Relaxed point defects in AlZn2SiPSe4 (C222)

Each is one defect in a periodic cell, named by the atoms that it adds and removes. Nearby atoms may have rearranged, and its site needn't be the most stable one. Unless it was free, the lattice is the bulk crystal's, which may come from another functional.

Zn in place of one P atom (Al8P7Se32Si8Zn17, charge +3), relaxed in r2SCAN:
72
Lattice="0 0 -11.0649 10.5962 0 -5.5324 2.649 -13.8174 0" pbc="T T T"
Se 12.101 -9.634 -15.188
Se 9.383 -1.503 -15.113
Zn 7.967 -5.558 -13.865
Zn 10.552 -8.27 -13.832
Al 7.964 -0.024 -13.839
Se 4.171 -4.195 -12.552
Se 6.697 -12.355 -12.533
Se 11.999 -12.374 -12.543
Se 9.51 -4.21 -12.509
Se 6.548 -1.456 -12.521
Se 9.046 -9.651 -12.45
P 6.663 -6.936 -12.435
P 11.829 -7 -12.307
Si 2.514 -8.308 -11.179
Si 5.516 -5.507 -11.198
Zn 2.762 -2.575 -11.161
Al 7.981 -13.775 -11.06
Zn 5.257 -11.043 -11.071
Zn 10.598 -11.005 -11.08
Si 7.95 -8.195 -11.062
Zn 8.034 -2.775 -11.113
Si 10.546 -5.63 -11.03
Zn 3.164 -5.957 -10.774
Se 1.447 -4.422 -9.814
Se 6.71 -9.574 -9.701
P 9.215 -6.893 -9.724
Se 6.467 -4.146 -9.681
Se 3.876 -12.381 -9.588
Se 9.198 -12.33 -9.578
Se 12.124 -9.678 -9.638
Se 4.108 -1.43 -9.567
Se 9.366 -1.441 -9.583
Zn 10.523 -8.316 -8.419
Al 5.299 -13.806 -8.287
Al 10.597 -13.799 -8.297
Zn 7.937 -5.571 -8.28
Zn 5.521 -8.474 -7.948
Zn 2.411 -5.348 -7.76
Se 6.712 -12.36 -7.005
Se 12.009 -12.361 -6.99
Se 3.717 -9.653 -6.951
Se 1.25 -1.459 -7.007
Se 6.553 -1.451 -6.998
Se 9.067 -9.615 -6.931
P 11.825 -6.954 -6.919
Se 9.478 -4.181 -6.909
Se 4.236 -4.134 -6.928
P 6.648 -6.854 -6.798
Si 10.506 -5.693 -5.567
Al 2.654 -13.81 -5.538
Al 7.953 -13.814 -5.53
Zn 5.301 -11.011 -5.539
Zn 10.565 -11.022 -5.545
Si 2.635 -8.231 -5.492
Si 7.946 -8.204 -5.508
Si 5.296 -5.603 -5.486
Zn 2.638 -2.775 -5.501
Zn 7.935 -2.806 -5.514
Al 10.578 -0.011 -5.522
P 3.964 -6.919 -4.229
P 9.259 -6.93 -4.187
Se 3.889 -12.349 -4.07
Se 6.806 -9.635 -4.132
Se 1.098 -4.179 -4.136
Se 6.415 -4.173 -4.093
Se 9.199 -12.379 -4.049
Se 4.059 -1.445 -4.049
Zn 2.571 -5.635 -2.869
Al 5.298 -13.791 -2.785
Zn 5.305 -8.215 -2.807
Se 1.218 -1.447 -1.512
Se 3.786 -9.615 -1.437

Zn in place of one P atom (Al8P7Se32Si8Zn17, charge -1), relaxed in r2SCAN:
72
Lattice="0 0 -11.0649 10.5962 0 -5.5324 2.649 -13.8174 0" pbc="T T T"
Se 12.008 -9.73 -15.268
Se 9.369 -1.449 -15.132
Al 10.595 -13.8 -13.854
Zn 8.057 -5.596 -13.916
Zn 10.607 -8.275 -13.848
Se 9.58 -4.186 -12.567
Se 4.203 -4.058 -12.648
Se 6.675 -12.345 -12.487
Se 11.964 -12.329 -12.539
P 6.661 -6.795 -12.503
Se 6.576 -1.424 -12.533
Se 8.982 -9.581 -12.422
P 11.878 -6.99 -12.307
Si 2.555 -8.285 -11.171
Si 5.35 -5.478 -11.18
Zn 5.241 -10.867 -11.085
Zn 10.54 -10.923 -11.082
Si 7.828 -8.078 -11.094
Si 10.576 -5.622 -11.074
Zn 2.695 -2.912 -11.11
Zn 8.06 -2.838 -11.144
Al 5.287 -0.002 -11.063
Zn 3.865 -6.79 -10.031
P 9.177 -6.849 -9.785
Se 6.467 -9.265 -9.659
Se 1.542 -4.612 -9.719
Se 6.522 -4.06 -9.745
Se 3.894 -12.344 -9.61
Se 9.158 -12.345 -9.602
Se 12.036 -9.668 -9.61
Se 4.032 -1.458 -9.609
Se 9.37 -1.404 -9.627
Zn 10.446 -8.224 -8.399
Al 5.288 -13.807 -8.325
Al 10.578 -13.811 -8.325
Zn 7.909 -5.525 -8.304
Zn 4.925 -7.819 -8.074
Zn 3.037 -5.994 -7.925
Se 6.674 -12.368 -6.997
Se 11.95 -12.375 -6.998
Se 8.958 -9.631 -7.006
P 11.836 -7.019 -7.001
Se 6.561 -1.465 -7.007
Se 1.246 -1.423 -6.997
Se 3.729 -9.627 -6.885
Se 9.537 -4.21 -6.902
Se 4.206 -4.143 -6.854
P 6.623 -6.825 -6.79
Zn 10.478 -10.969 -5.586
Si 10.684 -5.729 -5.586
Zn 7.991 -2.86 -5.551
Al 5.269 -0.024 -5.552
Al 2.655 -13.765 -5.549
Al 13.237 -13.796 -5.533
Zn 5.309 -10.918 -5.524
Si 7.937 -8.175 -5.546
Zn 2.602 -2.852 -5.506
Si 2.602 -8.236 -5.448
Si 5.326 -5.568 -5.446
P 9.333 -6.951 -4.259
P 3.96 -6.902 -4.194
Se 9.148 -12.396 -4.087
Se 3.912 -12.347 -4.069
Se 6.814 -9.586 -4.125
Se 1.104 -4.216 -4.121
Se 6.498 -4.14 -4.084
Se 4.016 -1.439 -4.065
Al 5.289 -13.8 -2.743
Zn 5.277 -8.193 -2.727
Zn 2.648 -5.608 -2.725
Se 3.731 -9.712 -1.539
Se 1.248 -1.448 -1.435

Zn in place of one P atom (Al8P7Se32Si8Zn17, charge -3), relaxed in r2SCAN:
72
Lattice="0 0 -11.0649 10.5962 0 -5.5324 2.649 -13.8174 0" pbc="T T T"
Se 12.073 -9.718 -15.227
Se 9.32 -1.425 -15.147
Zn 10.722 -8.215 -13.85
Al 10.582 -13.794 -13.838
Zn 8.036 -5.67 -13.833
Se 4.195 -4.092 -12.577
Se 6.702 -12.39 -12.506
Se 11.992 -12.357 -12.528
Se 9.118 -9.593 -12.499
Se 9.528 -4.215 -12.473
Se 6.593 -1.452 -12.521
P 6.647 -6.866 -12.408
Al 2.649 -13.794 -11.062
Zn 10.591 -10.906 -11.071
Zn 5.295 -10.846 -11.116
Si 7.915 -8.186 -11.108
Zn 2.66 -2.962 -11.095
Zn 8.003 -2.904 -11.064
Al 5.303 -0.028 -11.062
Si 2.699 -8.195 -11.036
Si 10.574 -5.671 -11.017
Si 5.242 -5.624 -11.033
Se 6.903 -9.683 -9.705
Zn 3.969 -6.916 -9.72
P 9.174 -6.901 -9.748
Se 1.043 -4.122 -9.692
Se 6.463 -4.103 -9.689
Se 3.927 -12.351 -9.622
Se 9.22 -12.396 -9.614
Se 12.06 -9.59 -9.625
Se 4.027 -1.463 -9.611
Se 9.383 -1.439 -9.618
Zn 2.634 -5.66 -8.353
Al 5.3 -13.812 -8.316
Zn 5.29 -8.177 -8.34
Zn 10.517 -8.146 -8.303
Zn 7.822 -5.606 -8.313
Al 7.961 -0.024 -8.307
Se 6.672 -12.361 -6.98
Se 11.954 -12.373 -6.986
Se 9.429 -4.233 -6.976
Se 1.276 -1.451 -6.988
Se 6.556 -1.465 -6.994
Se 3.755 -9.636 -6.876
Se 9.027 -9.602 -6.944
P 11.907 -6.959 -6.878
Se 4.18 -4.195 -6.896
P 6.616 -6.952 -6.802
P 1.332 -6.882 -6.787
Si 10.639 -5.628 -5.576
Al 2.67 -13.803 -5.543
Zn 5.29 -10.885 -5.494
Zn 10.537 -10.918 -5.534
Si 2.646 -8.18 -5.498
Si 7.981 -8.145 -5.492
Si 5.298 -5.645 -5.516
Zn 2.658 -2.923 -5.506
Zn 7.955 -2.917 -5.541
Al 5.277 -0.017 -5.545
P 3.975 -6.909 -4.18
P 9.378 -6.913 -4.218
Se 3.916 -12.378 -4.063
Se 9.159 -12.383 -4.087
Se 6.841 -9.594 -4.105
Se 1.119 -4.22 -4.1
Se 6.481 -4.242 -4.102
Se 4.039 -1.451 -4.066
Zn 5.295 -8.212 -2.705
Zn 2.666 -5.603 -2.7
Al 2.653 -0.005 -2.748
Se 3.766 -9.725 -1.528
Se 1.253 -1.437 -1.437

Zn in place of one P atom (Al8P7Se32Si8Zn17, charge +2, atomic moments summing to 0.6 μB), relaxed in r2SCAN:
72
Lattice="0 0 -11.0649 10.5962 0 -5.5324 2.649 -13.8174 0" pbc="T T T"
Se 12.017 -9.721 -15.199
Se 9.375 -1.489 -15.133
Zn 10.551 -8.285 -13.851
Zn 7.978 -5.578 -13.86
Al 7.959 -0.008 -13.858
Se 11.984 -12.354 -12.553
Se 4.211 -4.153 -12.595
Se 6.692 -12.357 -12.536
Se 9.014 -9.624 -12.454
Se 9.549 -4.207 -12.541
Se 6.566 -1.443 -12.537
P 6.64 -6.865 -12.409
P 11.819 -7.021 -12.297
Zn 2.786 -2.688 -11.191
Al 7.97 -13.789 -11.073
Zn 5.237 -11.006 -11.106
Zn 10.569 -10.98 -11.094
Si 2.482 -8.315 -11.109
Si 7.916 -8.155 -11.076
Si 5.454 -5.453 -11.121
Zn 8.072 -2.774 -11.144
Si 10.541 -5.63 -11.033
Zn 3.355 -6.228 -10.326
Se 1.522 -4.499 -9.83
Se 12.104 -9.671 -9.655
Se 6.684 -9.551 -9.716
P 9.211 -6.895 -9.733
Se 6.548 -4.063 -9.689
Se 3.88 -12.37 -9.604
Se 9.188 -12.338 -9.593
Se 4.085 -1.438 -9.594
Se 9.389 -1.419 -9.609
Zn 10.51 -8.297 -8.398
Al 5.295 -13.808 -8.315
Al 10.596 -13.807 -8.319
Zn 7.964 -5.531 -8.296
Zn 5.506 -8.421 -7.976
Zn 2.385 -5.342 -7.709
Se 6.696 -12.365 -7.011
Se 11.985 -12.367 -7.002
Se 3.724 -9.636 -6.969
Se 9.015 -9.629 -6.959
Se 6.558 -1.459 -7.012
Se 1.243 -1.444 -7.019
P 11.83 -6.997 -6.941
Se 9.522 -4.178 -6.902
Se 4.235 -4.132 -6.94
P 6.656 -6.821 -6.814
Al 2.66 -13.781 -5.553
Zn 10.506 -11.034 -5.571
Si 10.559 -5.725 -5.591
Zn 5.309 -10.981 -5.538
Si 2.647 -8.226 -5.486
Si 7.946 -8.19 -5.524
Si 5.288 -5.607 -5.486
Zn 2.622 -2.776 -5.512
Zn 7.947 -2.831 -5.534
Al 5.286 -0.016 -5.549
Al 10.581 -0.002 -5.536
P 3.957 -6.907 -4.208
P 9.273 -6.928 -4.206
Se 9.161 -12.397 -4.066
Se 3.898 -12.335 -4.077
Se 6.794 -9.598 -4.131
Se 1.117 -4.2 -4.142
Se 6.435 -4.182 -4.113
Se 4.048 -1.453 -4.057
Al 5.294 -13.794 -2.785
Zn 2.601 -5.621 -2.778
Zn 5.291 -8.191 -2.747
Se 1.236 -1.446 -1.492
Se 3.75 -9.618 -1.43

Zn in place of one P atom (Al8P7Se32Si8Zn17, charge -2, atomic moments summing to 0.5 μB), relaxed in r2SCAN:
72
Lattice="0 0 -11.0649 10.5962 0 -5.5324 2.649 -13.8174 0" pbc="T T T"
Se 12.04 -9.739 -15.254
Se 9.36 -1.453 -15.137
Zn 8.057 -5.619 -13.876
Al 10.602 -13.811 -13.844
Zn 10.674 -8.258 -13.846
Se 4.201 -4.093 -12.595
Se 6.702 -12.37 -12.502
Se 11.979 -12.35 -12.525
Se 9.054 -9.594 -12.472
P 6.676 -6.835 -12.463
Se 9.558 -4.2 -12.501
Se 6.589 -1.439 -12.519
P 11.907 -6.95 -12.303
Al 2.657 -13.806 -11.06
Zn 5.291 -10.864 -11.097
Zn 10.556 -10.916 -11.079
Si 2.629 -8.261 -11.111
Si 7.883 -8.147 -11.096
Si 5.32 -5.564 -11.111
Zn 2.668 -2.948 -11.09
Zn 8.047 -2.852 -11.095
Al 5.296 -0.016 -11.059
Si 10.581 -5.652 -11.036
Zn 3.961 -6.906 -9.905
P 9.182 -6.879 -9.759
Se 6.708 -9.485 -9.67
Se 1.223 -4.303 -9.67
Se 6.505 -4.083 -9.725
Se 3.92 -12.352 -9.615
Se 9.187 -12.368 -9.605
Se 12.044 -9.641 -9.61
Se 4.036 -1.469 -9.609
Se 9.387 -1.417 -9.609
Zn 10.482 -8.196 -8.342
Zn 7.875 -5.557 -8.307
Al 2.651 0 -8.322
Al 7.945 -0.006 -8.31
Zn 5.054 -7.968 -8.128
Zn 2.861 -5.848 -8.137
Se 6.678 -12.376 -6.985
Se 11.957 -12.383 -6.982
Se 8.995 -9.627 -6.97
Se 6.571 -1.475 -6.994
Se 1.274 -1.447 -6.986
Se 3.737 -9.645 -6.862
P 11.875 -6.994 -6.932
Se 4.206 -4.179 -6.877
Se 9.499 -4.23 -6.947
P 6.635 -6.879 -6.782
Zn 10.499 -10.965 -5.556
Si 10.67 -5.672 -5.564
Al 2.671 -13.791 -5.544
Zn 5.311 -10.916 -5.506
Si 2.623 -8.215 -5.454
Si 7.97 -8.168 -5.512
Si 5.322 -5.605 -5.469
Zn 2.641 -2.905 -5.506
Zn 7.995 -2.905 -5.55
Al 5.28 -0.032 -5.546
P 3.977 -6.91 -4.18
P 9.363 -6.933 -4.229
Se 3.926 -12.373 -4.064
Se 9.157 -12.407 -4.077
Se 6.833 -9.596 -4.113
Se 1.118 -4.222 -4.105
Se 6.494 -4.182 -4.087
Se 4.029 -1.454 -4.064
Zn 5.294 -8.208 -2.71
Zn 2.659 -5.615 -2.709
Al 2.654 -0.002 -2.737
Se 3.759 -9.735 -1.535
Se 1.256 -1.453 -1.437

Zn in place of one Al atom (Al7P8Se32Si8Zn17, charge -1), relaxed in r2SCAN:
72
Lattice="0 0 -11.0649 10.5962 0 -5.5324 2.649 -13.8174 0" pbc="T T T"
Se 12.107 -9.618 -15.201
Se 9.326 -1.497 -15.087
Zn 10.6 -8.211 -13.841
Zn 7.942 -5.605 -13.834
Al 7.95 -0.037 -13.847
Se 6.681 -12.365 -12.53
Se 11.982 -12.378 -12.529
Se 9.083 -9.613 -12.467
Se 4.182 -4.222 -12.473
Se 9.469 -4.199 -12.475
Se 6.527 -1.458 -12.517
P 6.629 -6.91 -12.377
P 11.919 -6.912 -12.379
Zn 10.6 -10.971 -11.064
Si 2.65 -8.199 -11.067
Si 7.951 -8.19 -11.061
Si 5.302 -5.632 -11.061
Si 10.595 -5.621 -11.066
Zn 7.935 -2.851 -11.066
Zn 2.64 -2.836 -11.106
Al 5.274 -0.002 -11.067
Al 10.595 -0.002 -11.067
Zn 5.286 -10.984 -11.026
P 3.971 -6.915 -9.752
P 9.277 -6.908 -9.751
Se 6.827 -9.608 -9.657
Se 12.119 -9.617 -9.66
Se 1.134 -4.203 -9.668
Se 6.424 -4.208 -9.651
Se 9.178 -12.367 -9.618
Se 3.919 -12.323 -9.554
Se 4.031 -1.453 -9.6
Se 9.327 -1.443 -9.606
Al 5.294 -13.78 -8.314
Al 10.598 -13.781 -8.284
Zn 5.301 -8.211 -8.303
Zn 10.601 -8.21 -8.297
Zn 2.643 -5.61 -8.307
Zn 7.945 -5.613 -8.292
Se 6.719 -12.363 -6.987
Se 11.975 -12.323 -7.044
Se 6.564 -1.457 -6.996
Se 1.264 -1.445 -6.996
Se 3.778 -9.625 -6.944
Se 9.07 -9.603 -6.935
Se 4.163 -4.207 -6.942
Se 9.458 -4.203 -6.939
P 6.615 -6.911 -6.842
P 11.919 -6.91 -6.842
Zn 10.609 -10.988 -5.571
Zn 5.307 -10.97 -5.537
Si 2.652 -8.195 -5.537
Si 7.945 -8.187 -5.53
Si 5.286 -5.629 -5.532
Si 10.591 -5.619 -5.535
Zn 2.644 -2.851 -5.529
Zn 7.961 -2.836 -5.493
Al 5.318 -0.002 -5.535
P 3.967 -6.913 -4.215
P 9.271 -6.905 -4.218
Se 3.915 -12.38 -4.075
Se 9.209 -12.369 -4.069
Se 6.818 -9.615 -4.124
Se 1.12 -4.2 -4.121
Se 6.411 -4.215 -4.127
Se 4.064 -1.456 -4.086
Zn 5.3 -8.211 -2.761
Zn 2.643 -5.607 -2.764
Al 2.645 -0.037 -2.753
Se 1.272 -1.501 -1.514
Se 3.788 -9.619 -1.401
Zn 0.004 0 -0.002

Zn in place of one Si atom (Al8P8Se32Si7Zn17, charge -2), relaxed in r2SCAN:
72
Lattice="0 0 -11.0649 10.5962 0 -5.5324 2.649 -13.8174 0" pbc="T T T"
Se 12.045 -9.77 -15.079
Se 9.34 -1.426 -15.144
Zn 10.635 -8.26 -13.891
Al 10.591 -13.798 -13.836
Zn 7.939 -5.644 -13.837
Se 6.738 -12.405 -12.518
Se 11.993 -12.369 -12.51
Se 9.058 -9.591 -12.462
Se 4.173 -4.201 -12.461
Se 9.48 -4.21 -12.508
Se 6.582 -1.469 -12.529
P 6.595 -6.896 -12.369
Zn 5.32 -10.901 -11.127
Zn 10.59 -10.911 -11.071
Zn 2.651 -8.274 -11.071
Si 7.917 -8.177 -11.065
Si 10.597 -5.634 -11.087
Zn 2.64 -2.899 -11.065
Zn 7.988 -2.882 -11.076
Al 5.313 -0.033 -11.066
Si 5.282 -5.628 -11.005
P 9.246 -6.888 -9.774
Se 12.103 -9.588 -9.664
P 4.021 -6.903 -9.731
Se 1.118 -4.203 -9.668
Se 6.457 -4.148 -9.666
Se 3.931 -12.358 -9.618
Se 9.205 -12.383 -9.613
Se 6.827 -9.613 -9.645
Se 4.042 -1.465 -9.601
Se 9.355 -1.448 -9.6
Al 5.297 -13.811 -8.315
Al 10.601 -13.813 -8.29
Zn 5.329 -8.145 -8.298
Zn 10.575 -8.144 -8.298
Zn 2.695 -5.624 -8.338
Zn 7.942 -5.573 -8.305
Se 6.686 -12.368 -6.993
Se 11.963 -12.356 -6.986
Se 9.067 -9.609 -6.955
Se 1.261 -1.457 -7.004
Se 6.536 -1.452 -7
Se 3.795 -9.592 -6.935
P 1.327 -6.908 -6.871
P 11.874 -6.897 -6.865
Se 4.183 -4.192 -6.926
Se 9.435 -4.149 -6.942
P 6.65 -6.884 -6.823
Si 10.607 -5.624 -5.596
Zn 5.305 -10.912 -5.524
Zn 10.58 -10.896 -5.481
Si 2.653 -8.165 -5.534
Si 7.974 -8.176 -5.531
Si 5.296 -5.626 -5.513
Zn 2.639 -2.892 -5.536
Zn 7.929 -2.856 -5.526
Al 0.009 -0.004 -5.536
Al 5.273 -0.015 -5.534
P 3.97 -6.899 -4.195
P 9.297 -6.894 -4.232
Se 3.908 -12.373 -4.084
Se 9.162 -12.4 -4.084
Se 6.836 -9.592 -4.134
Se 1.105 -4.192 -4.144
Se 6.422 -4.193 -4.105
Se 4.021 -1.465 -4.073
Al 5.305 -13.805 -2.758
Zn 5.259 -8.258 -2.715
Zn 2.597 -5.618 -2.732
Se 3.855 -9.775 -1.527
Se 1.256 -1.435 -1.452
Al 2.65 -13.783 -0.004

Zn in place of one Si atom (Al8P8Se32Si7Zn17, charge -1, atomic moments summing to 0.6 μB), relaxed in r2SCAN:
72
Lattice="0 0 -11.0649 10.5962 0 -5.5324 2.649 -13.8174 0" pbc="T T T"
Se 11.979 -9.698 -15.143
Se 9.342 -1.433 -15.142
Al 10.587 -13.812 -13.835
Zn 10.601 -8.228 -13.836
Zn 7.94 -5.621 -13.829
Se 6.741 -12.412 -12.527
Se 11.984 -12.363 -12.522
Se 9.052 -9.6 -12.452
Se 4.187 -4.19 -12.462
Se 9.485 -4.205 -12.49
Se 6.574 -1.475 -12.53
P 6.617 -6.896 -12.365
Zn 5.328 -10.955 -11.124
Zn 10.6 -10.917 -11.064
Zn 2.704 -8.277 -11.081
Si 10.605 -5.625 -11.072
Zn 2.637 -2.897 -11.066
Zn 7.989 -2.865 -11.072
Al 5.315 -0.036 -11.062
Si 7.924 -8.184 -11.05
Si 5.309 -5.609 -11.018
P 9.259 -6.891 -9.757
P 4.019 -6.866 -9.745
Se 1.11 -4.2 -9.661
Se 6.466 -4.146 -9.656
Se 9.208 -12.376 -9.616
Se 3.909 -12.349 -9.618
Se 6.806 -9.619 -9.642
Se 12.111 -9.59 -9.641
Se 4.032 -1.464 -9.603
Se 9.361 -1.446 -9.598
Al 5.288 -13.811 -8.314
Zn 5.31 -8.153 -8.309
Zn 10.59 -8.153 -8.278
Zn 2.685 -5.605 -8.332
Zn 7.942 -5.578 -8.3
Al 7.949 -0.001 -8.298
Se 6.68 -12.368 -6.996
Se 11.976 -12.36 -6.999
Se 3.772 -9.589 -6.966
Se 9.089 -9.62 -6.954
Se 1.25 -1.457 -7.008
Se 6.543 -1.462 -7.007
P 1.334 -6.898 -6.857
P 11.889 -6.876 -6.851
Se 4.178 -4.185 -6.93
Se 9.443 -4.165 -6.943
P 6.633 -6.885 -6.833
Si 10.594 -5.621 -5.565
Zn 10.559 -10.992 -5.494
Zn 5.3 -10.916 -5.541
Si 2.647 -8.172 -5.531
Si 7.969 -8.182 -5.545
Si 5.29 -5.616 -5.517
Zn 2.635 -2.881 -5.536
Zn 7.934 -2.857 -5.526
Al 0.004 -0.001 -5.543
Al 5.269 -0.029 -5.544
P 3.975 -6.905 -4.206
P 9.276 -6.9 -4.221
Se 3.913 -12.372 -4.095
Se 9.143 -12.412 -4.073
Se 6.835 -9.592 -4.148
Se 1.118 -4.196 -4.125
Se 6.421 -4.189 -4.109
Se 4.023 -1.471 -4.073
Al 5.301 -13.815 -2.763
Zn 5.284 -8.24 -2.731
Zn 2.637 -5.607 -2.73
Se 3.885 -9.758 -1.52
Se 1.253 -1.444 -1.455
Al 2.648 -13.796 -0.007

Al in place of one Se atom (Al9P8Se31Si8Zn16, charge +1), loosely relaxed in r2SCAN:
72
Lattice="0 0 -11.0649 10.5962 0 -5.5324 2.649 -13.8174 0" pbc="T T T"
Se 9.388 -1.42 -15.138
Se 12.206 -9.557 -14.983
Al 10.702 -13.722 -13.869
Zn 10.514 -8.11 -13.769
Zn 7.913 -5.598 -13.804
Se 6.723 -12.338 -12.542
Se 12.119 -12.158 -12.474
Se 9.047 -9.62 -12.515
Se 4.173 -4.265 -12.463
Se 9.416 -4.14 -12.473
Se 6.669 -1.351 -12.545
P 6.592 -6.94 -12.381
P 11.803 -6.801 -12.352
Al 7.967 -13.802 -11.09
Zn 5.359 -10.926 -11.075
Si 7.958 -8.184 -11.082
Zn 2.649 -2.89 -11.102
Zn 10.527 -10.868 -11
Si 2.715 -8.161 -11.005
Si 5.321 -5.643 -11.026
Si 10.527 -5.539 -11.032
Zn 7.94 -2.833 -11.042
Se 6.925 -9.671 -9.667
P 9.242 -6.888 -9.741
Se 1.129 -4.193 -9.651
Se 4.08 -1.486 -9.661
Se 3.977 -12.379 -9.614
Se 9.223 -12.382 -9.609
Se 12.029 -9.605 -9.585
P 4.016 -6.945 -9.648
Se 6.424 -4.189 -9.637
Se 9.387 -1.384 -9.636
Al 10.639 -13.799 -8.291
Zn 5.361 -8.421 -8.3
Zn 10.574 -8.161 -8.264
Zn 7.879 -5.653 -8.274
Zn 2.63 -5.599 -8.264
Al 2.724 -0.046 -8.316
Al 3.24 -9.984 -7.379
Se 6.825 -12.431 -7.065
Se 12.055 -12.328 -6.997
Se 6.615 -1.464 -6.985
Se 1.282 -1.43 -6.985
Se 9.145 -9.611 -6.861
Se 4.169 -4.199 -6.94
Se 9.437 -4.24 -6.933
P 6.555 -7.001 -6.845
Zn 5.344 -10.929 -5.874
Si 2.443 -8.264 -5.645
Al 2.751 -13.757 -5.511
Zn 10.649 -11.002 -5.504
Si 7.928 -8.207 -5.51
Si 5.226 -5.687 -5.538
Si 10.588 -5.624 -5.508
Zn 2.651 -2.886 -5.506
Zn 7.947 -2.906 -5.498
Al 5.358 -0.03 -5.519
P 3.875 -7.011 -4.3
Se 4.004 -12.249 -4.157
Se 6.705 -9.663 -4.228
P 9.229 -6.894 -4.213
Se 6.375 -4.255 -4.136
Se 1.114 -4.175 -4.075
Se 4.069 -1.447 -4.063
Se 9.228 -12.324 -4.047
Al 5.336 -13.767 -2.803
Zn 5.249 -8.215 -2.814
Zn 2.643 -5.671 -2.795
Se 1.288 -1.427 -1.507
Se 3.769 -9.615 -1.354
P 1.335 -6.93 -1.245
Al 0.047 -0.002 -0.027

Al in place of one Se atom (Al9P8Se31Si8Zn16, charge +3), relaxed in r2SCAN:
72
Lattice="0 0 -11.0649 10.5962 0 -5.5324 2.649 -13.8174 0" pbc="T T T"
Al 13.194 -13.746 -16.517
Se 12.034 -9.531 -15.174
Se 9.381 -1.433 -15.08
Al 10.593 -13.811 -13.87
Zn 10.471 -8.087 -13.785
Zn 7.937 -5.573 -13.845
Se 6.699 -12.349 -12.473
Se 9.05 -9.622 -12.501
Se 4.147 -4.202 -12.524
Se 9.489 -4.177 -12.494
Se 6.615 -1.396 -12.49
Se 11.963 -12.292 -12.397
P 6.611 -6.895 -12.41
P 11.908 -6.896 -12.415
Zn 5.362 -10.85 -11.089
Si 2.734 -8.136 -11.103
Si 7.969 -8.149 -11.108
Si 5.32 -5.568 -11.111
Si 10.599 -5.605 -11.077
Zn 2.645 -2.888 -11.062
Zn 8.001 -2.855 -11.057
Al 7.961 -13.809 -11.023
Zn 10.467 -10.841 -10.934
P 9.283 -6.896 -9.77
P 3.976 -6.841 -9.76
Se 6.913 -9.626 -9.665
Se 12.138 -9.634 -9.673
Se 1.113 -4.192 -9.667
Se 6.431 -4.166 -9.675
Se 4.019 -1.427 -9.585
Se 9.394 -1.423 -9.585
Se 9.209 -12.377 -9.546
Se 3.971 -12.191 -9.436
Zn 5.564 -7.994 -8.564
Zn 10.606 -8.197 -8.327
Zn 2.63 -5.562 -8.293
Zn 7.954 -5.588 -8.323
Al 7.987 -0.003 -8.259
Al 2.709 -0.005 -8.197
Al 2.758 -10.47 -7.801
Se 6.833 -12.372 -6.989
Se 12.027 -12.311 -6.97
Se 4.177 -4.177 -6.972
Se 9.48 -4.188 -6.963
Se 6.596 -1.479 -6.981
Se 1.267 -1.434 -6.96
Se 9.118 -9.627 -6.937
P 6.628 -6.918 -6.854
Si 2.592 -8.354 -5.739
Zn 10.513 -11.06 -5.552
Si 7.969 -8.196 -5.566
Si 5.263 -5.64 -5.574
Si 10.604 -5.611 -5.556
Zn 2.682 -2.892 -5.5
Zn 7.963 -2.904 -5.512
Al 5.359 -0.077 -5.489
Al 0.112 -0.01 -5.442
Zn 5.677 -11.315 -5.226
P 3.927 -7.037 -4.386
P 9.241 -6.873 -4.261
Se 6.828 -9.566 -4.109
Se 1.141 -4.215 -4.123
Se 6.384 -4.223 -4.143
Se 3.916 -12.309 -3.98
Se 9.162 -12.349 -4.012
Se 4.046 -1.454 -4.019
Zn 5.254 -8.154 -2.802
Zn 2.66 -5.678 -2.848
Al 2.666 -0.008 -2.687
Se 3.778 -9.622 -1.41
P 1.339 -6.931 -1.316
Se 1.232 -1.363 -1.343

Al in place of one Se atom (Al9P8Se31Si8Zn16, charge +5), relaxed in r2SCAN:
72
Lattice="0 0 -11.0649 10.5962 0 -5.5324 2.649 -13.8174 0" pbc="T T T"
Se 11.966 -9.606 -15.353
Se 9.393 -1.542 -15.137
Al 7.865 -0.113 -13.991
Zn 7.957 -5.606 -13.855
Zn 10.498 -8.129 -13.759
Se 11.92 -12.471 -12.486
Se 6.664 -12.413 -12.535
Se 9.041 -9.637 -12.51
Se 4.208 -4.191 -12.515
Se 9.497 -4.212 -12.505
Se 6.574 -1.468 -12.548
P 6.647 -6.915 -12.398
Zn 5.646 -10.554 -11.44
Al 7.982 -13.814 -11.104
Si 2.796 -8.107 -11.146
Si 8 -8.139 -11.081
Si 5.35 -5.591 -11.105
Si 10.607 -5.61 -11.07
Zn 2.633 -3.026 -11.072
Zn 7.955 -2.947 -11.107
Zn 10.465 -10.796 -10.953
P 4.02 -6.866 -9.767
P 9.31 -6.899 -9.752
Se 12.156 -9.652 -9.651
Se 6.913 -9.625 -9.665
Se 6.436 -4.189 -9.657
Se 4.038 -1.486 -9.713
Se 9.341 -1.477 -9.66
Se 9.169 -12.35 -9.624
Se 1.116 -4.229 -9.634
Zn 5.476 -8.084 -8.449
Al 7.915 -0.024 -8.415
Zn 10.615 -8.207 -8.304
Zn 2.682 -5.589 -8.305
Zn 7.97 -5.592 -8.325
Al 2.327 -10.625 -7.969
Al 3.063 -0.426 -7.914
Se 12.027 -12.396 -7.098
Se 6.792 -12.375 -7.035
Se 9.087 -9.642 -6.993
Se 4.207 -4.192 -6.976
Se 9.509 -4.218 -6.958
Se 1.235 -1.552 -7.035
Se 6.6 -1.474 -7.017
P 1.345 -6.896 -6.87
Se 4.012 -9.51 -6.831
P 6.67 -6.905 -6.848
Al 10.155 -0.505 -6.014
Zn 10.446 -11.179 -5.701
Si 7.974 -8.22 -5.556
Si 5.314 -5.622 -5.564
Zn 7.916 -3.026 -5.557
Si 2.578 -8.105 -5.455
Si 10.614 -5.643 -5.532
Zn 2.686 -2.981 -5.493
Al 0.16 -0.111 -5.455
Al 5.361 -0.063 -5.521
Zn 5.469 -11.139 -5.405
P 3.997 -6.901 -4.23
P 9.27 -6.921 -4.245
Se 9.156 -12.359 -4.05
Se 6.856 -9.636 -4.121
Se 1.125 -4.21 -4.106
Se 6.4 -4.216 -4.111
Se 4.06 -1.477 -4.095
Se 3.9 -12.363 -4.049
Zn 5.34 -8.194 -2.815
Zn 2.674 -5.6 -2.765
Al 2.656 -0.042 -2.799
Se 3.751 -9.653 -1.473
Se 1.318 -1.585 -1.547
P 1.351 -6.932 -1.313
